Relaxed point defects in Ba3H5I (Cmcm)

Each is one defect in a periodic cell, named by the atoms that it adds and removes. Nearby atoms may have rearranged, and its site needn't be the most stable one. Unless it was free, the lattice is the bulk crystal's, which may come from another functional.

K in place of one Ba atom (Ba17H30I6K, charge -1), relaxed in r2SCAN:
54
Lattice="-6.557 -7.0607 0 6.557 -7.0607 0 0 0 12.8071" pbc="T T T"
H 0.001 -14.113 0.282
K 0.001 -8.865 0.474
Ba -4.356 -8.829 0.456
Ba 4.36 -8.829 0.457
H 0.005 -11.478 0.852
H -2.185 -4.396 0.862
H 2.194 -4.395 0.864
H -4.287 -6.536 1.854
H 4.294 -6.538 1.857
H 0.003 -6.43 1.898
Ba 0.003 -12.852 3.082
I -2.178 -9.691 3.227
I 2.188 -9.697 3.222
I 0.003 -2.616 3.229
Ba -2.172 -5.792 3.275
Ba 2.179 -5.79 3.271
H -4.443 -6.526 4.568
H 0.005 -6.524 4.575
H 4.447 -6.523 4.57
H 0.006 -11.45 5.585
H -2.165 -4.339 5.603
H 2.178 -4.34 5.602
Ba -0.001 -8.823 5.945
Ba -4.349 -8.805 5.965
Ba 4.348 -8.805 5.962
H -2.19 -7.01 6.198
H 2.193 -7.014 6.213
H 0.004 -0.047 6.666
Ba -4.369 -5.288 6.86
Ba 0.005 -5.322 6.858
Ba 4.38 -5.289 6.86
H -2.187 -9.737 7.244
H 2.183 -9.738 7.244
H -0.003 -2.727 7.215
H -0.002 -7.609 8.241
H -4.292 -7.566 8.259
H 4.297 -7.569 8.257
Ba 0.002 -1.281 9.508
I -0.001 -11.498 9.59
I -2.177 -4.442 9.58
I 2.177 -4.44 9.58
Ba -2.178 -8.304 9.774
Ba 2.182 -8.302 9.767
H 0.003 -7.53 10.911
H -4.492 -7.599 10.963
H 4.494 -7.597 10.96
H -2.308 -9.814 11.925
H 2.307 -9.81 11.921
H 0.001 -2.701 11.97
Ba 0.002 -5.389 12.366
Ba -4.389 -5.284 12.361
Ba 4.396 -5.284 12.362
H -2.315 -7.04 12.473
H 2.323 -7.036 12.483

K in place of one Ba atom (Ba17H30I6K, charge +1), loosely relaxed in r2SCAN:
54
Lattice="-6.557 -7.0607 0 6.557 -7.0607 0 0 0 12.8071" pbc="T T T"
H 0.004 -14.081 0.131
Ba -4.415 -8.783 0.521
Ba 4.3 -8.786 0.456
K 0.113 -8.896 0.649
H -2.219 -4.517 0.756
H -0.055 -11.472 0.887
H 2.224 -4.33 0.87
H -4.227 -6.505 1.784
H 4.24 -6.5 1.801
H -0.076 -6.447 1.803
Ba -0.031 -12.864 3.193
I -2.2 -9.677 3.247
I -0.051 -2.686 3.152
I 2.201 -9.743 3.26
Ba -2.18 -5.761 3.312
Ba 2.142 -5.775 3.269
H -4.372 -6.551 4.556
H 4.317 -6.56 4.552
H -0.01 -6.584 4.659
H -0.011 -11.446 5.593
H 2.127 -4.427 5.612
H -2.165 -4.425 5.654
Ba -4.438 -8.855 5.9
Ba 0.005 -8.868 6.05
Ba 4.359 -8.857 5.958
H -0.031 -0.038 6.345
H -2.192 -7.153 6.697
H 2.157 -7.122 6.689
Ba 4.365 -5.355 6.86
Ba -4.403 -5.334 6.877
Ba -0.017 -5.349 6.984
H -2.259 -9.831 7.155
H 2.209 -9.802 7.272
H -0.028 -2.731 7.258
H -4.489 -7.636 8.215
H 4.431 -7.652 8.272
H -0.019 -7.583 8.635
Ba -2.376 -8.436 9.366
I -0.038 -11.42 9.562
Ba 2.337 -8.32 9.612
I 2.166 -4.376 9.623
Ba -0.004 -1.267 9.621
I -2.177 -4.483 9.711
H -4.267 -7.482 11.036
H 4.453 -7.519 10.986
H -0.347 -7.442 10.958
H -0.968 -7.424 11.442
H 2.242 -9.701 11.911
H -2.232 -9.467 11.974
H 0 -2.571 12.062
H 2.066 -6.947 12.235
Ba 4.392 -5.173 12.343
Ba -4.539 -5.148 12.376
Ba 0.112 -5.092 12.447

K in place of one Ba atom (Ba17H30I6K, atomic moments summing to 0.3 μB), loosely relaxed in r2SCAN:
54
Lattice="-6.557 -7.0607 0 6.557 -7.0607 0 0 0 12.8071" pbc="T T T"
H 0.016 -14.09 0.211
Ba 4.339 -8.788 0.447
Ba -4.374 -8.812 0.467
K 0.084 -8.882 0.59
H -2.182 -4.429 0.799
H 0.005 -11.477 0.86
H 2.223 -4.351 0.885
H -4.237 -6.525 1.797
H 4.278 -6.51 1.833
H -0.009 -6.414 1.858
Ba 0.003 -12.854 3.113
I -2.186 -9.678 3.231
I 2.208 -9.721 3.241
I -0.004 -2.624 3.189
Ba 2.174 -5.797 3.309
Ba -2.166 -5.749 3.26
H -0.042 -6.556 4.61
H 4.431 -6.556 4.553
H -4.385 -6.535 4.564
H 0.009 -11.462 5.578
H -2.158 -4.393 5.624
H 2.157 -4.369 5.601
Ba -4.394 -8.834 5.933
Ba 0.008 -8.853 5.981
Ba 4.359 -8.838 5.962
H 2.183 -7.041 6.242
H -2.185 -7.108 6.574
H -0.013 -0.056 6.586
Ba 4.376 -5.325 6.841
Ba -4.374 -5.313 6.88
Ba 0 -5.341 6.911
H -2.223 -9.801 7.189
H -0.01 -2.739 7.235
H 2.2 -9.751 7.273
H -4.393 -7.623 8.23
H 4.309 -7.615 8.267
H 0.036 -7.633 8.372
Ba -2.277 -8.395 9.49
Ba 0.001 -1.271 9.532
I -0.011 -11.474 9.56
I -2.172 -4.474 9.646
I 2.185 -4.433 9.583
Ba 2.234 -8.308 9.736
H -4.375 -7.553 10.974
H 4.482 -7.549 10.964
H -0.792 -7.367 11.383
H 2.267 -9.757 11.924
H -2.274 -9.674 11.9
H -1.496 -7.293 11.885
H 0.009 -2.616 11.999
Ba -4.445 -5.225 12.343
H 2.221 -6.994 12.373
Ba 0.103 -5.202 12.405
Ba 4.401 -5.223 12.358
